Relaxed point defects in Gd2W4O15 (P21/c)

Each is one defect in a periodic cell, named by the atoms that it adds and removes. Nearby atoms may have rearranged, and its site needn't be the most stable one. Unless it was free, the lattice is the bulk crystal's, which may come from another functional.

One interstitial Li atom (Gd8LiO60W16, net moment 1 μB), relaxed in r2SCAN with the lattice free:
85
Lattice="-3.8832 -0.019 -10.4008 0.9992 -9.6981 20.7886 1.0051 9.7702 20.8223" pbc="T T T"
O -2.03 -0.598 -1.826
O -3 -3.622 -1.095
O -0.016 -0.001 -0.008
W -2.847 2.51 0.151
O -2.836 -1.706 1.064
O -2.009 1.3 1.196
Gd -2.805 -0.256 2.861
O -0.49 0.207 3.019
W -1.809 -3.897 3.597
O -1.951 -2.113 3.993
O -3.142 1.509 4.321
O -1.469 4.862 5.224
Li -1.946 -1.765 5.87
O 0.038 -1.489 6.061
O -1.124 2.154 6.773
W -1.133 3.92 6.812
O -2.381 -0.491 7.263
Gd -0.078 0.285 7.603
O -1.918 -5.026 8.137
O -1.92 4.577 8.24
O -0.892 -1.269 9.254
O -0.039 1.69 9.418
W -0.04 -2.481 10.301
O -1.25 -3.363 11.228
O -1.207 6.404 11.268
O 0.089 3.649 11.527
O -2.548 2.711 11.945
W -2.581 -8.806 11.992
O -2.575 -7.05 11.976
W -2.579 0.959 11.959
O -0.88 0.545 12.184
Gd -1.613 4.679 12.741
Gd -1.552 -5.08 12.758
O 0.329 -4.229 13.691
O 0.401 5.46 13.767
O -2.342 6.329 14.355
O -2.338 -3.559 14.492
O -0.654 -1.154 14.516
O -1.524 -6.503 14.62
O -1.503 3.295 14.604
O -0.565 8.603 14.626
W -1.468 -2.356 15.512
W -1.557 7.45 15.511
W -0.419 -7.345 15.712
W -0.429 2.421 15.707
O -0.256 -3.094 16.612
O -0.522 6.552 16.622
O -1.334 -8.505 16.69
O -1.351 1.262 16.665
O 0.411 -6.149 16.776
O 0.455 3.572 16.784
O -2.317 -5.391 17.445
O -2.272 4.263 17.475
Gd -0.319 -4.603 18.46
Gd -0.368 5.102 18.461
O -1 -0.54 18.89
W 0.681 -0.936 19.192
W 0.688 8.797 19.228
O 0.676 7.042 19.27
O 0.635 -2.67 19.399
O -1.988 -3.56 19.69
O -0.661 -6.301 19.972
O -0.66 3.398 19.973
O 0.989 0.118 20.704
W -1.856 2.507 20.92
O -1.83 -1.58 21.797
O -0.996 1.328 21.99
O 0.017 -4.516 22.998
O -0.001 5.151 23.001
Gd -1.765 -0.194 23.686
O 0.542 0.296 23.796
W -0.787 -3.878 24.428
O -0.792 -2.118 24.508
O -2.109 1.56 25.132
O -0.407 4.913 25.983
O 1.23 -1.512 26.926
O -0.13 2.19 27.486
W -0.126 3.964 27.566
O -1.445 -0.264 28.163
Gd 0.848 0.308 28.307
O 0.097 -1.231 30.025
O 0.98 1.659 30.183
W 0.97 -2.411 31.081
O 1.057 3.64 32.279
O 0.126 0.575 33.061
